Relaxed structures: amorphous As23Ge14S40Se23

A learned potential made each cell by melting and quenching, and DFT then relaxed it at 0 K.

A cell of the glass, with its volume free (As22Ge14S39Se22), relaxed in r2SCAN+rVV10:
97
Lattice="14.016 0 0 0 14.016 0 0 0 14.016" pbc="T T T"
Ge 11.826 0.411 0.118
As 0.444 12.746 0.08
Ge 6.463 9.695 0.163
S 9.739 5.482 0.68
Ge 11.979 8.26 0.8
S 13.446 9.93 0.96
S 13.162 6.495 1.471
S 3.192 0.196 1.591
As 4.729 5.623 1.606
S 10.156 8.835 1.928
S 12.566 3.276 1.977
Se 6.243 1.501 2.117
Ge 11.462 5.193 2.079
As 8.997 6.888 2.311
S 11.875 13.971 2.332
As 6.581 12.245 2.361
As 1.335 13.231 2.379
S 3.425 3.998 2.478
Se 6.855 9.86 2.488
Se 2.265 11.001 2.735
S 9.413 2.474 2.817
As 0.637 9.244 2.768
Se 4.308 7.444 3.164
S 8.624 12.823 3.192
Ge 4.501 0.495 3.377
As 11.519 1.885 3.457
Ge 8.022 0.934 3.577
S 10.355 5.917 3.875
As 2.332 6.573 4.248
Se 5.169 12.451 4.314
Se 12.925 9.644 4.428
Ge 4.319 3.769 4.506
S 6.539 4.151 4.632
S 3.699 1.692 5.089
S 13.403 6.283 5.37
S 8.466 9.067 5.435
S 7.539 0.879 5.743
Se 2.222 8.49 5.693
S 0.357 2.995 5.811
Se 0.401 13.484 5.845
Se 3.276 5.211 6.037
As 13.875 8.349 6.234
As 11.19 12.657 6.421
As 6.62 2.821 6.488
Se 11.088 1.039 6.907
As 6.931 9.823 6.941
Ge 13.448 1.313 6.996
Ge 13.778 4.788 7.001
Se 5.466 7.942 7.228
S 9.101 12.26 7.233
As 0.535 11.664 7.404
As 9.248 8.981 7.532
S 8.487 3.449 7.592
S 9.062 6.73 7.602
S 11.771 4.432 7.895
Se 3.494 13.572 8.078
Se 12.297 11.672 8.309
S 1.202 5.477 8.576
As 3.461 1.902 8.778
Se 5.867 1.742 9.214
S 5.554 5.088 9.22
Se 13.999 1.685 9.266
As 1.687 12.744 9.364
Ge 7.64 4.384 9.462
As 5.972 7.31 9.488
S 12.327 7.67 9.453
Ge 8.968 12.499 9.453
As 11.979 3.037 9.679
Se 9.214 6.155 9.759
S 6.759 12.467 9.829
Se 2.874 10.71 9.895
Ge 13.742 6.062 10.147
S 10.045 0.263 10.213
S 3.885 7.604 10.452
Se 9.441 10.535 10.716
S 3.034 1.801 10.999
As 7.038 10.573 11.079
S 12.851 4.37 11.284
Ge 12.958 8.582 11.403
Se 13.51 10.864 11.369
As 5.196 1.256 11.494
Se 7.942 3.236 11.6
S 0.713 7.252 11.779
As 1.801 10.378 12.021
As 9.325 0.051 12.402
S 5.898 3.272 12.364
Ge 4.48 7.26 12.577
S 11.239 8.086 12.714
S 6.55 6.402 12.788
S 2.293 12.439 12.868
Se 7.899 8.119 13.087
S 6.927 11.609 13.135
S 10.416 1.884 13.247
S 10.859 12.612 13.278
S 13.912 0.847 13.466
Se 3.13 5.736 13.77
S 4.342 9.157 13.763

A cell of the glass, with its volume free (As24Ge14S41Se24), relaxed in r2SCAN+rVV10:
103
Lattice="14.377 0 0 0 14.377 0 0 0 14.377" pbc="T T T"
Ge 1.738 11.827 0.125
As 8.555 12.122 0.263
S 1.33 9.657 0.537
As 3.224 1.746 0.876
Se 10.259 4.89 0.913
Se 13.616 6.507 0.977
As 9.54 2.522 1.137
As 13.317 4.101 1.337
S 6.774 5.805 1.51
Se 7.175 13.572 1.595
Se 4.948 9.77 1.729
S 2.805 12.888 1.766
Ge 4.699 5.012 1.874
Se 9.952 11.064 1.961
S 3.062 6.511 2.116
As 13.094 0.315 2.556
S 0.833 3.759 2.646
Se 13.708 12.314 2.64
S 10.868 0.074 2.863
S 8.506 2.588 3.126
S 12.085 3.961 3.246
Ge 7.257 4.442 3.207
Ge 3.862 8.285 3.218
As 7 11.968 3.424
As 1.49 12.604 3.623
S 5.157 3.795 3.703
S 1.424 0.517 3.949
As 10.61 12.435 3.855
S 1.968 9.143 4.07
Se 13.543 6.576 4.291
As 13.993 4.146 4.488
Se 5.083 12.779 4.648
S 13.909 0.765 4.663
S 8.281 5.748 4.692
Se 5.666 8.076 4.704
Se 8.52 12.95 4.98
Ge 1.16 7.365 5.192
S 2.675 5.731 5.349
As 5.72 0.549 5.539
S 12.256 9.731 5.539
As 10.966 7.858 5.649
S 8.876 8.706 6.213
As 8.364 4.187 6.309
S 10.602 3.83 6.393
Se 11.286 0.438 6.588
Ge 4.807 8.994 6.718
S 3.781 0.676 6.785
S 3.136 10.461 6.861
S 13.497 12.298 6.888
S 6.974 0.137 7.445
S 0.92 7.785 7.389
Ge 2.654 6.379 7.493
S 6.357 10.347 7.549
As 12.361 10.47 7.683
S 11.353 7.214 7.809
As 10.211 2.148 7.881
Se 10.175 11.539 7.951
Se 0.175 0.928 8.146
Ge 9.14 7.505 8.052
S 4.553 7.259 8.176
Se 7.889 5.521 8.257
As 12.659 13.814 8.326
As 4.511 11.514 8.352
Ge 5.188 0.917 8.508
S 1.947 4.65 8.718
S 5.546 3.118 8.867
S 1.746 12.195 9.639
S 11.485 2.484 9.707
As 13.783 2.34 9.914
Ge 3.704 3.928 9.856
Ge 9.523 10.591 10.013
Se 8.435 8.484 10.087
S 4.422 10.133 10.165
S 4.813 14.189 10.404
As 2.318 10.587 10.834
Se 7.907 12.074 10.931
S 8.263 1.072 10.986
S 4.611 5.542 11.073
S 2.755 2.416 11.161
As 11.584 8.104 11.244
Se 11.417 10.488 11.442
As 9.658 13.658 11.408
As 2.786 6.846 11.506
S 8.998 4.501 11.599
Se 13.266 0.776 11.698
As 4.817 1.623 11.784
Se 13.862 8.408 12.033
S 12.503 4.841 12.057
As 9.348 2.415 12.432
As 1.086 0.132 12.468
S 1.56 5.318 12.651
Ge 10.527 5.397 12.976
Ge 13.952 6.277 13.029
S 10.41 7.607 13.142
Se 4.383 7.682 13.163
S 3.558 11.473 13.162
S 0.044 12.687 13.396
Se 4.273 0.239 13.675
S 9.977 13.646 13.678
Se 7.626 2.425 14.112
Se 0.993 1.735 14.29
Se 4.064 3.81 14.328
Ge 3.473 9.499 14.281

A cell of the glass, with its volume free (As22Ge14S39Se22), relaxed in r2SCAN+rVV10:
97
Lattice="14.087 0 0 0 14.087 0 0 0 14.087" pbc="T T T"
Ge 6.518 8.279 0.233
Se 5.175 2.846 0.263
S 5.679 10.339 0.279
As 12.078 9.985 0.42
As 3.664 9.235 0.491
S 9.808 10.064 0.542
Se 7.38 13.089 0.914
S 12.737 4.692 1.093
S 1.368 6.995 1.146
Ge 0.454 3.379 1.289
As 9.465 0.067 1.541
As 11.078 3.161 1.455
S 13.887 1.23 1.569
S 12.411 11.866 1.646
Se 9.373 4.909 1.751
As 2.991 5.432 1.751
Se 12.083 8.205 2.067
S 7.263 7.766 2.266
As 6.176 5.783 2.575
As 10.447 12.114 2.724
S 1.739 3.968 3.014
As 0.176 7.643 2.99
S 1.29 9.601 3.092
S 4.143 6.395 3.471
S 11.821 2.852 3.573
As 6.116 0.051 3.825
S 6.727 2.264 3.859
Se 4.571 11.064 3.929
Se 1.007 12.87 3.901
As 9.295 4.697 4.134
S 11.572 13.264 4.319
S 4.022 0.666 4.452
S 7.201 5.52 4.591
As 10.674 1.214 4.708
Se 10.64 6.662 4.747
Se 7.705 10.43 4.734
As 0.174 10.791 4.68
Ge 3.17 12.735 4.842
S 7.344 13.768 5.736
Se 13.554 4.886 5.84
S 10.905 10.155 5.942
As 7.513 1.939 5.975
As 5.691 10.5 6.027
S 5.647 8.215 6.113
Se 12.465 1.335 6.285
As 4.584 4.028 6.345
S 2.239 6.995 6.273
As 8.931 9.062 6.353
Se 1.65 10.351 6.664
S 2.465 3.225 6.759
Ge 11.578 5.779 6.754
As 10.024 11.889 7.118
Se 2.74 12.369 7.137
Ge 1.406 5.129 7.186
Se 5.581 2.145 7.441
S 10.058 4.219 7.356
Ge 4.107 7.356 7.501
Ge 11.279 2.448 7.958
S 4.981 5.384 8.125
Se 8.522 10.373 8.349
Se 11.997 7.408 8.431
Se 11.957 12.158 8.529
S 9.736 1.125 8.896
S 8.234 7.042 9.249
S 12.914 2.99 9.328
S 1.41 5.371 9.382
As 1.266 7.635 9.447
Se 3.627 8.441 9.519
Se 0.87 14.023 9.578
As 8.059 4.872 10.022
Ge 10.3 7.095 10.085
As 10.947 13.704 10.074
Ge 13.017 1.005 10.371
S 0.345 10.474 10.626
Se 3.967 2.559 10.927
S 7.251 0.177 11.234
Se 10.2 5.026 11.202
S 10.996 8.868 11.321
As 1.396 12.405 11.317
S 8.19 11.216 11.538
S 7.833 2.079 11.687
S 6.563 5.253 11.734
Se 0.778 7.206 11.756
Ge 5.923 3.171 12.115
S 13.248 1.991 12.354
Ge 9.245 9.515 12.542
S 7.873 7.794 12.625
As 0.789 9.436 12.603
S 2.996 10.005 12.563
Ge 8.306 13.03 12.82
S 13.799 12.62 12.861
Ge 3.182 2.402 13.154
Se 10.404 13.93 13.417
S 2.527 0.323 13.547
S 1.567 3.907 13.47
Ge 0.297 0.547 13.592
S 4.598 7.23 13.881

A cell of the glass, with its volume free (As24Ge14S41Se24), relaxed in r2SCAN+rVV10:
103
Lattice="14.3023 0 0 0 14.3023 0 0 0 14.3023" pbc="T T T"
Se 4.201 6.855 0.134
Ge 6.896 12.281 0.058
Ge 13.888 8.722 0.22
As 3.102 12.45 0.246
S 3.089 0.429 0.341
As 5.837 5.053 0.353
S 9.087 12.41 0.492
Se 5.922 10.149 0.583
S 12.569 6.941 0.709
S 1.303 1.098 1.064
As 7.952 7.318 1.444
S 9.258 5.506 1.635
Se 9.509 9.163 1.648
S 6.281 13.825 1.551
Se 9.109 1.544 1.71
Se 12.397 3.323 1.957
Ge 11.484 8.088 2.33
As 8.437 13.608 2.327
As 0.499 9.431 2.378
S 3.206 11.903 2.447
As 4.817 10.343 2.71
Ge 11.086 1.618 3.004
Se 0.942 7.1 2.955
S 12.727 9.794 3.128
Se 12.145 13.818 3.121
Se 3.409 4.69 3.195
As 3.344 7.115 3.303
S 6.9 7.372 3.448
As 9.929 5.231 3.742
S 6.206 11.578 4.006
S 11.343 6.929 4.221
S 3.487 1.092 4.332
S 6.979 3.991 4.426
S 0.878 12.799 4.381
S 0.097 2.186 4.66
Ge 13.695 0.071 4.837
As 7.889 5.99 4.944
S 10.638 2.333 5.091
As 2.886 13.418 5.329
Ge 3.814 4.832 5.519
Ge 2.01 1.935 5.784
Se 3.73 7.149 5.781
As 5.84 10.317 5.839
S 8.04 9.559 6.048
S 9.359 13.243 5.953
Se 5.765 3.673 6.226
S 11.898 10.74 6.214
S 0.392 8.978 6.368
Ge 10.807 0.582 6.468
S 2.272 3.869 6.844
S 12.867 14.177 6.899
As 1.918 10.503 7.074
S 2.075 0.197 7.182
S 5.862 12.184 7.164
Ge 10.232 11.708 7.325
S 13.732 5.847 7.727
As 13.104 9.699 7.824
As 13.049 3.677 7.936
S 8.642 10.217 7.869
S 10.129 1.608 8.32
S 3.3 9.306 8.41
Se 0.356 11.405 8.696
As 6.518 7.693 8.829
S 8.533 6.615 8.94
As 12.073 6.599 9.05
S 5.885 11.463 9.076
Se 5.007 5.805 9.219
S 10.899 12.629 9.238
Se 0.543 2.893 9.433
As 9.191 14.133 9.437
Se 11.342 4.346 9.498
As 1.909 7.91 9.514
As 3.848 12.123 9.975
Se 7.92 3.096 10.183
S 10.408 9.496 10.404
Ge 8.877 7.89 10.739
As 3.753 6.959 10.935
S 6.786 8.62 10.919
As 13.458 1.977 11.127
Se 13.334 7.126 11.105
As 1.318 9.637 11.275
S 10.04 0.235 11.494
S 2.494 5.193 11.502
Se 4.885 13.772 11.469
S 0.802 0.48 11.656
As 5.97 3.38 11.663
Se 3.588 10.469 11.688
Ge 11.547 8.409 11.991
Se 6.835 12.59 11.993
Ge 8.886 2.056 12.061
S 9.851 7.019 12.55
S 6.744 5.303 12.582
S 13.811 3.465 12.865
S 10.278 3.483 13.095
Se 6.873 1.806 13.306
Se 1.595 8.293 13.326
Se 12.367 10.148 13.366
Ge 0.139 0.064 13.747
As 2.51 5.244 13.801
S 12.218 0.326 13.933
Ge 12.113 2.581 14.008
Se 0.758 12.09 14.148
Se 4.113 3.426 14.196

A cell of the glass, with its volume free (As22Ge14S39Se22), relaxed in r2SCAN+rVV10:
97
Lattice="14.0248 0 0 0 14.0248 0 0 0 14.0248" pbc="T T T"
S 13.277 2.554 0.179
S 6.502 7.179 0.41
As 8.88 9.457 0.375
Se 10.9 10.789 0.721
S 1.639 4.59 1.132
S 12.289 5.764 1.336
As 8.309 6.17 1.386
S 3.264 9.008 1.388
S 0.972 11.974 1.431
S 4.527 12.631 1.548
Se 7.206 10.727 1.588
Ge 0.671 2.741 1.883
S 9.516 8.024 2.013
Se 12.552 13.873 1.988
Ge 2.958 11.099 2.054
S 2.058 1.102 2.257
Se 10.204 2.756 2.301
S 13.961 8.823 2.687
S 9.317 13.665 2.688
Ge 11.873 4.308 2.955
As 0.639 13.471 3.098
As 11.008 0.856 3.591
As 7.127 2.762 3.63
S 5.011 3.779 3.604
S 13.554 3.133 3.802
S 6.342 7.353 3.849
Se 2.766 6.704 3.963
Ge 1.541 8.736 4.239
As 12.384 8.666 4.312
Se 11.645 10.954 4.254
Se 2.886 10.727 4.418
As 7.904 13.122 4.363
S 11.088 5.558 4.674
S 8.067 9.996 4.677
Ge 5.915 5.388 4.837
S 7.9 4.367 5.033
As 8.314 7.751 5.002
Se 7.219 1.158 5.453
S 3.161 0.512 5.738
Se 2.032 3.726 5.73
As 9.882 10.604 5.911
Se 0.088 8.429 6.089
S 9.322 12.78 6.119
As 2.69 5.999 6.264
As 12.536 5.16 6.362
Se 13.637 0.478 6.504
S 4.876 5.721 6.806
As 3.672 2.421 6.88
As 5.702 9 6.901
S 7.634 7.632 7.137
Se 11.309 3.213 7.333
As 1.827 13.847 7.417
S 11.499 6.728 7.676
S 6.478 10.935 7.725
S 12.926 11.302 7.745
As 9.037 4.597 7.958
S 7.433 3.06 8.404
Ge 12.742 13.415 8.392
S 2.353 1.672 8.631
Se 4.567 8.507 8.966
S 10.73 0.007 9.128
As 13.131 2.872 9.052
Se 0.373 4.906 9.092
S 10.371 9.223 9.214
As 4.993 13.985 9.191
Ge 12.777 6.58 9.578
Ge 12.323 10.164 9.554
Se 0.191 8.598 9.667
Se 7.249 13.327 9.843
As 5.62 10.497 9.865
Se 3.735 12.081 9.983
S 9.417 5.03 10.093
S 13.917 13.939 10.248
Ge 7.683 3.68 10.552
Se 7.711 8.018 10.705
Ge 11.894 0.672 10.947
S 12.017 2.904 11.026
Se 4.765 1.48 11.08
As 9.798 8.892 11.421
Se 5.871 4.884 11.473
S 11.915 6.549 11.507
S 12.583 11.171 11.503
Se 8.755 11.159 11.605
Ge 6.852 0.6 11.786
S 8.469 2.147 11.953
As 0.084 8.618 12.269
S 5.015 8.901 12.258
Se 1.544 10.565 12.416
Ge 7.313 6.484 12.485
Ge 10.723 11.824 12.64
S 1.733 7.148 12.706
S 11.089 0.003 12.905
Ge 3.085 8.938 13.135
S 9.217 5.701 13.356
S 7.102 13.761 13.832
As 13.772 4.757 13.882
As 5.889 11.795 13.898

A cell of the glass, with its volume free (As24Ge14S41Se24), relaxed in r2SCAN+rVV10:
103
Lattice="14.1969 0 0 0 14.1969 0 0 0 14.1969" pbc="T T T"
Se 12.894 9.198 0
S 2.16 0.478 0.13
As 0.514 13.063 0.149
S 13.134 5.087 0.185
Ge 9.086 11.444 0.24
As 10.529 0.257 0.48
As 6.859 8.622 0.506
Se 12.696 1.237 0.833
S 5.567 1.274 0.872
Ge 3.848 6.812 1.021
S 8.287 6.909 1.024
S 11.017 12.309 0.979
S 1.766 7.665 1.165
Ge 6.653 13.565 1.345
As 11.469 5.986 1.438
Ge 3.828 0.006 1.502
S 0.219 4.272 1.548
S 4.851 12.212 1.463
S 4.141 4.718 1.674
S 5.194 8.308 2.029
Se 7.987 10.21 1.969
S 10.759 4.047 2.432
S 0.248 12.582 2.357
Ge 0.691 6.238 2.521
As 9.681 1.024 2.75
Ge 13.245 0.246 2.922
Se 12.772 7.187 3.072
Se 8.049 13.499 3.249
As 3.055 4.213 3.617
Se 3.455 0.628 3.741
Se 3.103 10.591 3.663
S 6.597 4.199 4.196
Se 11.265 14.152 4.213
Se 0.455 1.567 4.288
S 2.006 6.066 4.313
Ge 10.715 4.477 4.629
Ge 3.395 12.682 4.747
S 9.36 6.182 5.103
S 0.08 9.251 5.06
Se 12.928 4.702 5.441
As 4.775 4.525 5.453
Se 5.596 12.79 5.602
S 9.527 2.944 5.739
Se 4.857 6.898 5.804
As 2.069 10.06 5.79
As 7.963 4.606 5.998
As 13.326 2.413 6.118
Se 1.572 12.433 6.234
S 9.071 9.425 6.39
As 5.744 10.551 6.439
S 1.047 3.271 7.034
S 11.854 7.555 7.028
As 13.672 8.897 7.229
Se 5.535 1.957 7.265
As 8.039 11.245 7.252
S 12.335 10.71 7.542
Se 1.989 1.444 8.009
As 10.631 9.192 8.026
As 4.349 6.409 8.126
S 4.423 10.754 8.235
As 6.992 0.247 8.33
Se 11.368 13.812 8.256
S 2.573 7.798 8.373
S 3.872 2.333 8.671
S 6.023 7.804 8.862
S 9.327 6.069 9.087
Se 8.336 2.049 9.316
Se 7.82 10.632 9.581
As 0.362 12.68 9.647
As 0.987 6.946 9.826
Ge 10.235 0.799 9.937
S 12.295 4.875 9.907
S 1.519 10.712 9.885
Ge 5.673 11.627 9.857
Ge 7.271 6.327 9.955
As 11.126 12.055 9.997
S 1.949 4.894 10.088
S 5.719 13.865 10.073
As 13.289 2.815 10.232
Se 5.969 4.378 10.203
As 10.164 4.403 10.49
Se 12.01 8.232 10.942
Se 1.994 13.837 11.034
S 9.657 13.288 11.215
S 12.967 12.537 11.266
S 11.577 1.888 11.399
Ge 2.601 11.632 11.657
S 4.748 11.023 11.818
S 7.603 7.398 11.869
S 1.332 7.806 11.892
As 13.887 9.47 11.995
S 0.219 2.796 12.229
As 1.772 4.483 12.315
Ge 5.192 4.591 12.448
Se 9.497 10.286 12.44
S 3.581 3.05 12.476
S 10.29 5.135 12.706
Se 4.349 6.774 12.87
As 10.926 8.361 13.075
Ge 8.237 5.806 13.281
S 6.971 3.984 13.638
S 7.765 13.104 13.685
Se 1.826 10.971 13.831
